Relaxed point defects in Lu2SiO5 (C2/c)

Each is one defect in a periodic cell, named by the atoms that it adds and removes. Nearby atoms may have rearranged, and its site needn't be the most stable one. Unless it was free, the lattice is the bulk crystal's, which may come from another functional.

One O vacancy (Lu24O59Si12, charge +2), loosely relaxed in r2SCAN:
95
Lattice="-5.4506 0 8.651 -7.128 9.9612 -0.0065 -7.128 -9.9612 -0.0065" pbc="T T T"
Lu -7.871 -8.451 0.311
Lu -7.879 -1.663 0.282
Lu -7.833 4.896 0.313
O -3.32 -2.863 0.537
O -10.289 0.447 0.495
O -3.223 3.772 0.537
O -7.986 9.286 0.827
O -7.924 -3.936 0.862
O -7.899 2.668 0.944
O -6.62 -0.062 1.165
O -6.608 6.607 1.179
Lu -10.028 -4.146 1.419
Lu -2.958 -0.853 1.426
Lu -9.995 2.487 1.406
O -5.234 -4.479 1.469
O -9.809 -1.926 1.544
O -12.345 -0.962 1.485
O -9.777 4.705 1.486
Si -10.78 -0.598 1.649
O -2.662 1.387 1.578
O -5.184 2.31 1.604
Si -10.813 5.965 1.643
Si -3.629 2.715 1.698
Si -6.195 6.015 2.639
Si -6.222 -0.601 2.651
O -14.276 1.449 2.729
O -11.766 -4.318 2.801
O -7.211 -1.901 2.782
O -4.669 -1.004 2.815
Lu -14.13 -0.919 2.829
O -11.715 2.365 2.776
O -7.18 4.715 2.783
Lu -6.938 -4.087 2.887
Lu -6.905 2.543 2.992
O -10.345 -6.653 3.14
O -10.363 -0.002 3.11
O -10.44 6.543 3.121
O -9.023 -3.973 3.435
Si -13.167 2.416 3.416
O -9.064 9.288 3.422
O -8.992 2.714 3.464
O -13.784 3.859 3.734
O -13.801 -2.889 3.768
O -6.648 0.481 3.784
Lu -9.247 -8.384 4.019
Lu -9.16 -1.701 3.996
Lu -9.123 4.967 4.045
Lu -10.538 -4.945 4.622
Lu -10.422 1.719 4.61
Lu -10.586 8.306 4.613
O -5.895 -3.734 4.812
O -13.159 -0.532 4.764
O -5.907 2.841 5.006
O -12.796 1.969 5.077
O -10.712 -9.357 5.199
O -10.683 -2.669 5.182
O -10.672 3.979 5.213
O -9.386 -6.658 5.549
O -9.269 0.019 5.512
O -9.286 6.691 5.502
Lu -12.77 -2.5 5.683
O -7.927 -2.345 5.828
Si -13.565 0.623 5.812
Lu -5.652 0.776 5.752
O -15.127 0.966 5.796
Lu -12.742 4.296 5.768
O -12.517 -4.716 5.949
O -5.395 -1.409 5.925
O -7.911 4.28 5.934
Si -6.373 -2.717 5.988
Si -13.479 -6.05 6.139
Si -8.946 -6.052 6.994
Si -16.037 -2.678 6.964
Si -8.936 0.629 6.98
O -9.968 1.913 7.038
O -9.856 -4.676 7.072
O -14.487 -2.219 7.111
O -17.054 -1.395 7.095
O -14.492 4.212 7.13
Lu -9.655 -2.438 7.185
Lu -16.835 0.833 7.229
O -7.387 1.062 7.174
Lu -9.675 4.152 7.242
O -12.935 0.314 7.253
O -13.07 6.567 7.401
O -13.032 -6.539 7.662
O -11.773 -2.59 7.732
O -11.786 3.881 7.739
O -11.784 -9.316 7.781
O -16.455 -3.774 8.093
O -9.376 -0.43 8.125
Lu -11.833 -4.725 8.237
O -16.559 2.872 8.151
Lu -11.856 8.303 8.319
Lu -11.796 1.706 8.484

One O vacancy (Lu24O59Si12), loosely relaxed in r2SCAN:
95
Lattice="-5.4506 0 8.651 -7.128 9.9612 -0.0065 -7.128 -9.9612 -0.0065" pbc="T T T"
Lu -7.848 -8.31 0.215
Lu -7.81 -1.728 0.291
Lu -7.845 4.939 0.277
O -3.204 -2.834 0.535
O -10.349 0.496 0.527
O -3.222 3.794 0.529
O -7.94 -3.993 0.865
O -7.961 2.671 0.883
O -7.901 9.369 0.893
O -6.585 -0.068 1.171
O -6.618 6.6 1.164
O -6.692 -6.72 1.254
Lu -10.03 -4.135 1.396
Lu -2.865 -0.798 1.423
Lu -10.069 2.524 1.432
O -5.201 -4.314 1.53
O -9.775 -1.916 1.495
O -12.316 -1.002 1.499
O -2.625 1.428 1.546
O -5.204 2.312 1.525
O -9.794 4.735 1.538
Si -10.756 -0.606 1.648
Si -3.647 2.718 1.67
Si -10.772 6.051 1.665
Si -6.186 -0.638 2.641
Si -6.208 6.055 2.64
Si -13.454 2.496 2.697
O -11.773 -4.288 2.779
O -7.138 -1.974 2.778
O -4.607 -0.955 2.805
O -11.812 2.304 2.82
O -7.181 4.738 2.809
Lu -6.966 -4.252 2.896
Lu -14.023 -0.741 2.898
Lu -6.97 2.5 2.899
O -10.386 -6.658 3.13
O -10.351 -0.048 3.12
O -10.351 6.642 3.122
O -9.04 -3.965 3.427
O -9.056 2.679 3.447
O -8.975 9.393 3.444
O -13.755 -2.789 3.741
O -6.669 0.443 3.761
O -13.873 3.657 3.827
Lu -9.133 -8.282 4.044
Lu -9.114 -1.71 4.014
Lu -9.154 4.945 4.03
Lu -10.575 -4.924 4.603
Lu -10.585 1.686 4.606
Lu -10.512 8.376 4.606
O -5.975 -3.848 4.848
O -13.054 -0.445 4.866
O -5.952 2.835 4.852
O -10.65 -9.286 5.181
O -10.66 -2.668 5.187
O -10.686 3.97 5.201
O -9.377 -6.593 5.534
O -9.367 0.018 5.523
O -9.317 6.693 5.499
Lu -12.748 -2.498 5.726
Lu -5.623 0.794 5.697
Lu -12.782 4.098 5.728
O -12.54 -4.711 5.791
O -7.92 -2.322 5.834
O -5.368 -1.429 5.792
O -7.945 4.306 5.844
O -15.057 1.022 5.851
O -12.502 1.907 5.905
Si -13.507 -6.027 5.966
Si -6.362 -2.73 5.964
Si -13.505 0.613 6.015
Si -8.952 -6.016 6.992
Si -16.048 -2.706 6.966
Si -8.931 0.616 6.969
O -9.911 -4.694 7.127
O -14.484 -2.343 7.118
O -17.021 -1.383 7.101
O -7.366 1.006 7.073
O -9.908 1.924 7.129
O -14.513 4.306 7.127
Lu -9.671 -2.484 7.22
Lu -16.811 0.841 7.225
Lu -9.696 4.14 7.227
O -13.075 -6.579 7.435
O -13.089 6.689 7.438
O -13.113 0.018 7.473
O -11.773 -9.323 7.724
O -11.755 -2.698 7.753
O -11.777 3.957 7.768
O -16.507 -3.782 8.094
O -9.324 -0.46 8.123
O -16.54 2.879 8.125
Lu -11.858 8.344 8.348
Lu -11.848 -4.962 8.375
Lu -11.878 1.693 8.359

One O vacancy (Lu24O59Si12, charge +1, atomic moments summing to 0.4 μB), loosely relaxed in r2SCAN:
95
Lattice="-5.4506 0 8.651 -7.128 9.9612 -0.0065 -7.128 -9.9612 -0.0065" pbc="T T T"
Lu -7.919 -8.271 0.321
Lu -7.837 -1.705 0.284
Lu -7.864 4.904 0.285
O -3.181 -2.864 0.529
O -10.343 0.458 0.526
O -3.157 3.767 0.529
O -7.869 9.392 0.797
O -7.94 -3.969 0.869
O -7.956 2.662 0.864
O -6.613 -6.689 1.182
O -6.588 -0.039 1.156
O -6.636 6.577 1.193
Lu -10.019 -4.143 1.416
Lu -2.861 -0.843 1.403
Lu -10.043 2.492 1.42
O -5.206 -4.304 1.509
O -9.795 -1.93 1.525
O -12.339 -1.005 1.51
O -2.68 1.389 1.525
O -5.217 2.35 1.494
O -9.809 4.7 1.523
Si -10.776 -0.621 1.664
Si -3.658 2.713 1.663
Si -10.77 6.023 1.656
Si -6.187 -0.608 2.618
Si -13.338 2.721 2.656
Si -6.213 6.025 2.668
O -11.778 -4.316 2.792
O -7.175 -1.908 2.779
O -4.623 -0.978 2.784
O -14.349 1.429 2.809
O -11.785 2.31 2.802
O -7.193 4.718 2.811
Lu -6.943 -4.12 2.899
Lu -14.069 -0.785 2.905
Lu -6.966 2.518 2.875
O -10.387 -6.689 3.128
O -10.371 -0.038 3.125
O -10.36 6.606 3.12
O -9.034 -3.968 3.44
O -9.046 2.675 3.44
O -9.047 9.318 3.437
O -13.772 -2.832 3.772
O -6.619 0.48 3.754
O -13.749 3.82 3.778
Lu -9.177 -8.345 4.024
Lu -9.141 -1.702 4.023
Lu -9.143 4.943 4.037
Lu -10.561 -4.939 4.612
Lu -10.561 1.693 4.62
Lu -10.586 8.318 4.603
O -5.888 -3.74 4.844
O -13.047 -0.454 4.838
O -5.955 2.861 4.838
O -10.668 -2.672 5.2
O -10.66 3.96 5.208
O -10.695 -9.316 5.283
O -9.338 -6.625 5.503
O -9.287 0.05 5.495
O -9.369 6.693 5.531
Lu -12.758 -2.495 5.738
Lu -5.682 0.833 5.669
Lu -12.744 4.169 5.739
O -7.928 -2.336 5.84
O -15.063 0.971 5.831
O -12.522 -4.717 5.855
O -5.394 -1.369 5.93
O -12.527 1.936 5.852
O -7.934 4.323 5.867
Si -13.501 -6.028 5.981
Si -6.367 -2.702 6.001
Si -13.486 0.614 5.978
Si -8.934 -6.047 6.969
Si -16.079 -2.705 6.992
Si -8.901 0.602 6.972
O -9.909 -4.733 7.11
O -14.518 -2.321 7.125
O -7.329 0.99 7.132
O -9.883 1.912 7.126
O -14.501 4.286 7.112
Lu -9.672 -2.515 7.227
O -17.064 -1.387 7.163
Lu -16.716 0.802 7.208
Lu -9.681 4.134 7.237
O -13.062 -6.639 7.431
O -13.098 0.026 7.439
O -13.093 6.628 7.441
O -11.762 -2.679 7.76
O -11.762 3.956 7.772
O -16.531 -3.784 8.125
O -9.318 -0.486 8.102
O -16.501 2.821 8.09
Lu -11.871 1.698 8.332
Lu -11.862 -4.937 8.351
Lu -11.847 8.201 8.392

One O vacancy (Lu24O59Si12, charge -2, atomic moments summing to 1 μB), loosely relaxed in r2SCAN:
95
Lattice="-5.4506 0 8.651 -7.128 9.9612 -0.0065 -7.128 -9.9612 -0.0065" pbc="T T T"
Lu -7.768 -8.3 0.343
Lu -7.777 -1.737 0.297
Lu -7.855 4.916 0.263
O -3.18 -2.819 0.509
O -3.275 3.852 0.544
O -10.407 0.522 0.553
O -7.966 -3.977 0.825
O -7.973 2.671 0.907
O -7.9 9.317 0.859
O -6.616 6.519 1.113
O -6.547 -0.083 1.178
O -6.732 -6.502 1.386
Lu -10.049 -4.095 1.372
Lu -2.83 -0.774 1.409
O -2.725 1.416 1.354
O -5.19 -4.233 1.529
O -9.732 -1.878 1.509
O -12.286 -1.145 1.476
O -5.235 2.361 1.549
Lu -10.115 2.546 1.461
O -9.794 4.754 1.52
Si -10.778 -0.612 1.649
Si -3.658 2.718 1.649
Si -10.755 6.088 1.656
Si -6.171 -0.674 2.647
Si -6.223 6.083 2.628
Si -13.459 2.343 2.7
Lu -6.995 -4.48 2.834
O -11.784 -4.294 2.76
O -7.125 -2.008 2.759
O -4.588 -0.963 2.805
Lu -13.945 -0.417 2.875
Lu -6.978 2.498 2.923
O -11.761 2.584 2.89
O -7.182 4.752 2.862
O -10.352 -6.697 3.112
O -10.407 -0.045 3.13
O -10.307 6.66 3.112
O -9.043 -3.99 3.391
O -8.957 9.46 3.421
O -9.054 2.679 3.473
O -13.734 -2.724 3.684
O -6.678 0.417 3.754
O -14.015 3.498 3.917
Lu -9.092 -1.723 3.984
Lu -9.16 4.95 4.034
Lu -8.966 -8.219 4.059
Lu -10.584 -4.944 4.558
Lu -10.624 1.696 4.601
Lu -10.446 8.44 4.579
O -6.031 -3.931 4.789
O -5.976 2.794 4.885
O -13.045 -0.504 4.987
O -10.631 -9.271 5.185
O -10.65 -2.691 5.156
O -10.688 3.996 5.232
O -9.364 0.021 5.514
O -9.285 6.712 5.478
O -9.426 -6.57 5.565
Lu -12.766 -2.541 5.679
O -5.356 -1.484 5.693
Lu -5.615 0.748 5.711
Lu -12.814 4.04 5.697
O -12.531 -4.75 5.761
O -7.909 -2.345 5.803
Si -6.349 -2.778 5.896
O -7.941 4.301 5.876
Si -13.503 -6.053 5.993
O -15.054 1.044 5.953
O -12.469 1.873 5.986
Si -13.508 0.599 6.071
Si -16.038 -2.69 6.948
Si -8.976 -6 7.011
Si -8.914 0.617 6.967
O -14.471 -2.355 7.121
O -17.005 -1.369 7.081
O -7.348 0.978 7.076
O -9.889 1.928 7.141
O -14.527 4.281 7.125
O -9.903 -4.665 7.162
Lu -9.667 -2.464 7.194
Lu -16.852 0.859 7.23
Lu -9.72 4.142 7.235
O -13.059 6.646 7.371
O -13.05 -6.576 7.465
O -13.159 0.047 7.563
O -11.791 -9.373 7.702
O -11.749 -2.688 7.719
O -11.795 3.93 7.767
O -16.527 -3.759 8.07
O -9.342 -0.471 8.099
O -16.582 2.906 8.148
Lu -11.837 -4.956 8.4
Lu -11.877 1.692 8.382
Lu -11.862 8.306 8.363

One O vacancy (Lu24O59Si12, charge -1, atomic moments summing to 0.5 μB), loosely relaxed in r2SCAN:
95
Lattice="-5.4506 0 8.651 -7.128 9.9612 -0.0065 -7.128 -9.9612 -0.0065" pbc="T T T"
Lu -7.767 -8.299 0.271
Lu -7.798 -1.73 0.288
Lu -7.849 4.919 0.274
O -3.186 -2.827 0.519
O -10.372 0.506 0.547
O -3.257 3.824 0.542
O -7.967 -3.959 0.827
O -7.97 2.663 0.902
O -7.913 9.318 0.858
O -6.609 6.54 1.125
O -6.569 -0.08 1.174
O -6.812 -6.513 1.375
Lu -10.048 -4.109 1.387
Lu -2.849 -0.779 1.41
O -5.192 -4.273 1.515
O -9.749 -1.897 1.504
O -12.298 -1.083 1.484
O -2.612 1.444 1.485
O -5.196 2.309 1.548
Lu -10.097 2.527 1.457
O -9.799 4.738 1.536
Si -10.766 -0.615 1.653
Si -3.633 2.718 1.674
Si -10.762 6.07 1.658
Si -6.181 -0.664 2.642
Si -6.218 6.086 2.636
Si -13.493 2.432 2.677
Lu -6.985 -4.399 2.848
O -11.782 -4.278 2.781
O -7.124 -2.005 2.764
O -4.597 -0.953 2.802
O -7.179 4.754 2.849
Lu -14.002 -0.519 2.869
O -11.823 2.354 2.864
Lu -6.972 2.497 2.911
O -10.361 -6.668 3.134
O -10.379 -0.055 3.131
O -10.332 6.648 3.116
O -9.039 -3.982 3.404
O -8.977 9.419 3.421
O -9.063 2.676 3.462
O -13.748 -2.714 3.688
O -6.685 0.424 3.752
O -13.931 3.57 3.892
Lu -9.087 -1.722 3.992
Lu -9.156 4.949 4.036
Lu -9.064 -8.264 4.081
Lu -10.572 -4.924 4.587
Lu -10.599 1.681 4.623
Lu -10.484 8.4 4.589
O -6.014 -3.897 4.799
O -13.022 -0.439 4.906
O -5.961 2.812 4.867
O -10.638 -9.29 5.191
O -10.648 -2.673 5.167
O -10.692 3.98 5.21
O -9.355 0.011 5.523
O -9.299 6.701 5.486
O -9.417 -6.594 5.57
Lu -12.751 -2.499 5.681
O -5.364 -1.464 5.721
Lu -5.624 0.761 5.694
Lu -12.802 4.082 5.723
O -12.544 -4.718 5.761
O -7.91 -2.335 5.823
Si -6.352 -2.763 5.916
O -15.062 1.02 5.934
O -12.49 1.903 5.949
O -7.94 4.292 5.867
Si -13.498 -6.039 5.975
Si -13.504 0.615 6.043
Si -8.975 -6.012 7.018
Si -16.037 -2.697 6.953
Si -8.913 0.619 6.967
O -9.906 -4.672 7.146
O -14.473 -2.335 7.099
O -17.014 -1.383 7.094
O -7.349 0.992 7.08
O -9.896 1.926 7.123
O -14.528 4.278 7.142
Lu -9.664 -2.466 7.199
Lu -16.837 0.84 7.245
Lu -9.71 4.143 7.231
O -13.031 -6.573 7.443
O -13.057 6.646 7.383
O -13.115 0.027 7.508
O -11.787 -9.367 7.691
O -11.749 -2.683 7.724
O -11.783 3.933 7.781
O -16.502 -3.773 8.078
O -9.336 -0.453 8.116
O -16.585 2.895 8.157
Lu -11.854 -4.921 8.372
Lu -11.874 1.688 8.373
Lu -11.858 8.304 8.359

One O vacancy (Lu24O59Si12, charge +2), loosely relaxed in HSE06:
95
Lattice="-5.4506 0 8.651 -7.128 9.9612 -0.0065 -7.128 -9.9612 -0.0065" pbc="T T T"
Lu -7.88 -8.46 0.298
Lu -7.877 -1.665 0.282
Lu -7.832 4.893 0.309
O -3.326 -2.861 0.546
O -10.296 0.451 0.503
O -3.229 3.778 0.547
O -7.986 9.288 0.833
O -7.919 -3.932 0.866
O -7.896 2.675 0.95
O -6.616 -0.065 1.163
O -6.604 6.6 1.178
Lu -10.025 -4.138 1.416
Lu -2.963 -0.851 1.422
Lu -9.996 2.493 1.397
O -5.233 -4.478 1.469
O -9.811 -1.918 1.54
O -12.345 -0.96 1.489
O -9.777 4.713 1.485
O -2.665 1.393 1.574
O -5.182 2.312 1.61
Si -10.816 5.966 1.645
Si -10.782 -0.595 1.651
Si -3.63 2.719 1.701
Si -6.223 -0.6 2.648
Si -6.193 6.017 2.638
O -14.275 1.454 2.734
O -11.766 -4.315 2.801
O -7.211 -1.897 2.782
O -4.675 -1.005 2.812
Lu -14.132 -0.91 2.837
O -11.721 2.358 2.77
O -7.179 4.724 2.789
Lu -6.938 -4.089 2.89
Lu -6.909 2.55 2.997
O -10.349 -6.656 3.142
O -10.368 -0.009 3.112
O -10.447 6.536 3.123
O -9.026 -3.966 3.43
Si -13.166 2.416 3.418
O -9.07 9.293 3.412
O -9 2.719 3.456
O -13.771 3.861 3.725
O -13.794 -2.884 3.76
O -6.644 0.485 3.774
Lu -9.241 -8.382 4.021
Lu -9.159 -1.703 3.998
Lu -9.125 4.965 4.05
Lu -10.535 -4.94 4.624
Lu -10.421 1.719 4.606
Lu -10.583 8.309 4.61
O -5.9 -3.737 4.822
O -13.16 -0.535 4.778
O -5.913 2.836 5.016
O -12.797 1.962 5.072
O -10.705 -9.36 5.204
O -10.678 -2.67 5.189
O -10.667 3.971 5.217
O -9.379 -6.649 5.546
O -9.266 0.024 5.508
O -9.282 6.696 5.502
Lu -12.768 -2.509 5.683
Lu -5.646 0.771 5.744
O -7.925 -2.344 5.832
Si -13.567 0.624 5.814
O -15.125 0.965 5.798
Lu -12.74 4.289 5.762
O -12.517 -4.726 5.949
O -5.395 -1.416 5.925
O -7.907 4.277 5.939
Si -6.374 -2.718 5.991
Si -13.479 -6.054 6.144
Si -8.945 -6.051 6.991
Si -16.036 -2.68 6.964
Si -8.936 0.625 6.976
O -9.966 1.906 7.039
O -9.856 -4.681 7.075
O -14.489 -2.221 7.11
O -17.052 -1.403 7.101
O -14.494 4.212 7.126
Lu -9.654 -2.446 7.19
Lu -16.833 0.829 7.231
O -7.39 1.055 7.165
Lu -9.676 4.147 7.246
O -12.936 0.328 7.252
O -13.072 6.57 7.401
O -13.035 -6.536 7.666
O -11.776 -2.592 7.73
O -11.79 3.88 7.731
O -11.788 -9.321 7.776
O -16.448 -3.778 8.086
O -9.371 -0.435 8.115
O -16.557 2.87 8.139
Lu -11.834 -4.722 8.236
Lu -11.858 8.301 8.325
Lu -11.798 1.711 8.486

One O vacancy (Lu24O59Si12, charge +1, atomic moments summing to 0.5 μB), relaxed in HSE06:
95
Lattice="-5.4506 0 8.651 -7.128 9.9612 -0.0065 -7.128 -9.9612 -0.0065" pbc="T T T"
Lu -7.888 -8.439 0.259
Lu -7.857 -1.659 0.279
Lu -7.834 4.933 0.284
O -10.321 0.466 0.516
O -3.314 -2.867 0.561
O -3.209 3.79 0.55
O -7.964 9.292 0.847
O -7.92 -3.969 0.892
O -7.912 2.682 0.907
O -6.582 -0.047 1.165
O -6.598 6.595 1.187
Lu -10.025 -4.136 1.409
Lu -2.931 -0.846 1.419
Lu -9.986 2.494 1.399
O -5.231 -4.462 1.51
O -9.799 -1.913 1.525
O -12.338 -0.976 1.496
O -2.696 1.384 1.52
O -5.216 2.341 1.532
O -9.781 4.714 1.51
Si -10.779 -0.6 1.65
Si -3.655 2.708 1.671
Si -10.811 5.975 1.667
Si -6.201 -0.594 2.642
O -14.338 1.445 2.62
Si -13.305 2.708 2.631
Si -6.193 6.033 2.653
O -11.765 -4.314 2.801
O -7.195 -1.892 2.784
O -4.652 -1.001 2.814
O -11.761 2.335 2.764
O -7.177 4.736 2.825
Lu -6.957 -4.085 2.921
Lu -14.087 -0.834 2.874
Lu -6.928 2.541 2.949
O -10.378 -6.691 3.132
O -10.379 -0.022 3.114
O -10.437 6.547 3.14
O -9.041 -3.959 3.438
O -9.029 2.687 3.443
O -9.038 9.315 3.421
O -13.807 3.794 3.705
O -13.754 -2.836 3.764
O -6.631 0.491 3.765
Lu -9.172 -8.348 4.028
Lu -9.161 -1.691 4.013
Lu -9.136 4.936 4.052
Lu -10.557 -4.938 4.617
Lu -10.54 1.707 4.614
Lu -10.551 8.323 4.61
O -13.097 -0.455 4.828
O -5.948 -3.814 4.879
O -5.918 2.843 4.97
O -10.663 -9.337 5.198
O -10.673 -2.669 5.2
O -10.661 3.955 5.212
O -9.355 -6.614 5.526
O -9.329 0.042 5.51
O -9.307 6.677 5.509
Lu -12.759 -2.477 5.711
Lu -5.617 0.777 5.718
Lu -12.754 4.12 5.732
O -7.926 -2.315 5.821
O -15.068 1.011 5.823
O -12.526 1.919 5.794
O -12.519 -4.718 5.926
O -5.377 -1.433 5.862
O -7.916 4.287 5.917
Si -6.379 -2.724 5.998
Si -13.511 0.622 5.967
Si -13.486 -6.044 6.095
Si -8.937 -6.037 6.985
Si -16.046 -2.711 6.971
Si -8.929 0.618 6.972
O -9.879 -4.695 7.095
O -14.487 -2.331 7.122
O -17.027 -1.401 7.099
O -7.368 1.012 7.11
O -9.915 1.915 7.121
O -14.498 4.271 7.123
Lu -9.649 -2.474 7.204
Lu -16.809 0.824 7.223
Lu -9.686 4.14 7.25
O -13.098 0.057 7.43
O -13.136 6.678 7.467
O -13.054 -6.551 7.604
O -11.781 3.955 7.745
O -11.776 -9.323 7.757
O -11.76 -2.638 7.756
O -16.495 -3.782 8.103
O -9.335 -0.469 8.099
O -16.531 2.865 8.121
Lu -11.851 -4.775 8.271
Lu -11.858 8.316 8.341
Lu -11.866 1.704 8.369

One O vacancy (Lu24O59Si12), relaxed in HSE06:
95
Lattice="-5.4506 0 8.651 -7.128 9.9612 -0.0065 -7.128 -9.9612 -0.0065" pbc="T T T"
Lu -7.828 -8.376 0.309
Lu -7.836 -1.698 0.289
Lu -7.837 4.931 0.27
O -10.341 0.474 0.527
O -3.236 3.802 0.549
O -3.239 -2.844 0.551
O -7.935 -3.98 0.887
O -7.935 2.68 0.9
O -7.943 9.306 0.867
O -6.588 -0.055 1.175
O -6.6 6.576 1.179
Lu -10.032 -4.136 1.409
Lu -2.905 -0.816 1.413
Lu -10.04 2.511 1.408
O -5.212 -4.339 1.518
O -9.794 -1.915 1.51
O -12.334 -1 1.505
O -2.688 1.403 1.514
O -5.223 2.337 1.534
O -9.791 4.727 1.508
Si -10.778 -0.609 1.652
Si -3.662 2.713 1.671
Si -10.781 6.023 1.666
Si -13.351 2.781 2.443
Si -6.197 -0.61 2.648
O -14.334 1.427 2.699
Si -6.203 6.036 2.655
O -11.773 -4.31 2.803
O -7.187 -1.911 2.791
O -4.641 -0.999 2.805
O -11.79 2.337 2.763
O -7.181 4.731 2.83
Lu -6.959 -4.143 2.918
Lu -14.071 -0.783 2.893
Lu -6.952 2.521 2.933
O -10.382 -6.685 3.131
O -10.379 -0.046 3.12
O -10.386 6.58 3.137
O -9.049 -3.954 3.437
O -9.045 2.683 3.44
O -9.033 9.324 3.428
O -13.779 3.776 3.709
O -13.758 -2.83 3.764
O -6.629 0.477 3.77
Lu -9.127 -8.327 4.018
Lu -9.147 -1.694 4.027
Lu -9.144 4.934 4.048
Lu -10.562 -4.937 4.613
Lu -10.588 1.701 4.581
Lu -10.544 8.343 4.608
O -5.954 -3.812 4.877
O -13.07 -0.471 4.863
O -5.942 2.838 4.933
O -10.656 -9.32 5.198
O -10.669 -2.672 5.207
O -10.672 3.954 5.204
O -9.335 -6.596 5.508
O -9.332 0.06 5.508
O -9.318 6.679 5.511
Lu -12.758 -2.506 5.726
Lu -5.62 0.789 5.735
Lu -12.775 4.098 5.686
O -7.931 -2.319 5.837
O -5.382 -1.425 5.847
O -15.058 0.999 5.837
O -12.518 -4.733 5.897
O -12.513 1.9 5.862
O -7.928 4.3 5.895
Si -6.378 -2.721 5.996
Si -13.505 0.604 5.995
Si -13.5 -6.044 6.058
Si -8.927 -6.03 6.972
Si -16.052 -2.715 6.973
Si -8.923 0.624 6.975
O -9.891 -4.711 7.112
O -14.491 -2.342 7.124
O -17.028 -1.403 7.106
O -7.362 1.01 7.124
O -9.909 1.92 7.146
O -14.493 4.294 7.107
Lu -9.666 -2.491 7.225
Lu -16.809 0.819 7.22
Lu -9.7 4.134 7.239
O -13.079 -6.575 7.548
O -13.111 0.033 7.461
O -13.125 6.691 7.466
O -11.785 3.952 7.744
O -11.768 -9.329 7.758
O -11.762 -2.685 7.766
O -16.503 -3.787 8.101
O -9.343 -0.472 8.095
O -16.505 2.857 8.095
Lu -11.851 -4.884 8.344
Lu -11.877 1.702 8.362
Lu -11.864 8.325 8.354

One interstitial O atom (Lu24O61Si12), relaxed in r2SCAN with the lattice free:
97
Lattice="5.4502 0.0039 -8.6645 7.1232 -9.9875 0.0085 -0.0213 -19.9902 -0.0043" pbc="T T T"
Lu 11.847 -28.332 -8.401
Lu 11.87 -21.668 -8.373
Lu 11.879 -14.981 -8.355
O 9.379 -19.49 -8.115
O 9.391 -6.184 -8.108
O 9.253 -12.821 -7.996
O 11.759 -23.934 -7.762
O 11.776 -17.266 -7.767
O 11.776 -10.525 -7.778
O 5.937 -16.735 -7.493
O 6.029 -10.051 -7.501
O 5.984 -3.325 -7.457
Lu 9.686 -24.121 -7.258
Lu 9.683 -17.442 -7.277
Lu 9.661 -10.755 -7.339
O 7.373 -20.952 -7.159
O 7.293 -14.403 -7.191
O 9.914 -21.895 -7.149
O 9.904 -15.216 -7.142
O 9.92 -8.566 -7.068
O 7.376 -7.625 -7.118
Si 8.939 -20.582 -6.997
Si 8.94 -7.245 -6.963
Si 8.828 -13.983 -6.937
Si 6.363 -17.272 -6.018
Si 6.423 -10.576 -6.012
Si 6.412 -3.922 -6.002
O 7.945 -24.342 -5.9
O 7.935 -17.642 -5.893
O 8.001 -10.933 -5.855
Lu 5.67 -20.826 -5.767
O 5.389 -18.579 -5.806
O 5.445 -11.89 -5.831
O 5.391 -5.204 -5.846
Lu 5.632 -14.115 -5.728
Lu 5.627 -7.431 -5.739
O 3.617 -1.757 -5.65
O 9.33 -26.636 -5.51
O 9.318 -20.038 -5.515
O 8.986 -13.619 -5.366
O 3.541 -13.925 -5.22
O 3.528 -7.289 -5.242
O 6.089 -22.812 -4.862
O 5.953 -16.166 -4.893
O 5.986 -9.469 -4.908
O 3.688 -20.562 -4.754
Lu 3.461 -18.203 -4.562
Lu 3.438 -11.677 -4.606
Lu 3.389 -5.058 -4.616
Lu 9.132 -24.877 -4.053
Lu 9.128 -18.261 -4.073
Lu 9.1 -11.729 -4.052
O 6.624 -20.431 -3.771
O 6.643 -7.105 -3.793
O 6.554 -13.81 -3.71
O 9.049 -29.217 -3.437
O 9.049 -22.645 -3.416
O 9.04 -16.043 -3.411
O 3.298 -16.488 -3.174
O 3.27 -9.87 -3.195
O 3.242 -3.312 -3.13
Lu 6.956 -22.457 -2.895
Lu 6.951 -15.84 -2.908
Lu 6.993 -9.141 -2.94
O 7.166 -24.696 -2.803
O 4.651 -18.9 -2.763
O 7.199 -18.045 -2.79
O 4.611 -12.267 -2.773
O 7.181 -11.393 -2.833
O 4.636 -5.662 -2.808
Si 6.183 -26.011 -2.67
Si 6.2 -19.343 -2.644
Si 6.164 -12.676 -2.62
Si 3.638 -22.71 -1.675
Si 3.663 -16.01 -1.663
Si 3.668 -9.36 -1.709
O 5.195 -22.298 -1.531
O 2.637 -21.41 -1.529
O 5.222 -15.619 -1.494
O 2.658 -14.726 -1.477
O 5.229 -8.977 -1.549
O 2.68 -8.069 -1.472
Lu 2.895 -19.192 -1.42
Lu 2.887 -12.54 -1.376
Lu 2.912 -5.851 -1.401
O 6.581 -26.586 -1.203
O 6.605 -19.915 -1.174
O 6.544 -13.183 -1.122
O 0.805 -19.33 -0.911
O 0.803 -12.67 -0.878
O 0.817 -5.976 -0.88
O 3.232 -17.144 -0.586
O 3.254 -10.492 -0.614
O 3.232 -23.805 -0.545
Lu 0.661 -14.951 -0.299
Lu 0.712 -8.268 -0.277
Lu 0.699 -1.573 -0.282
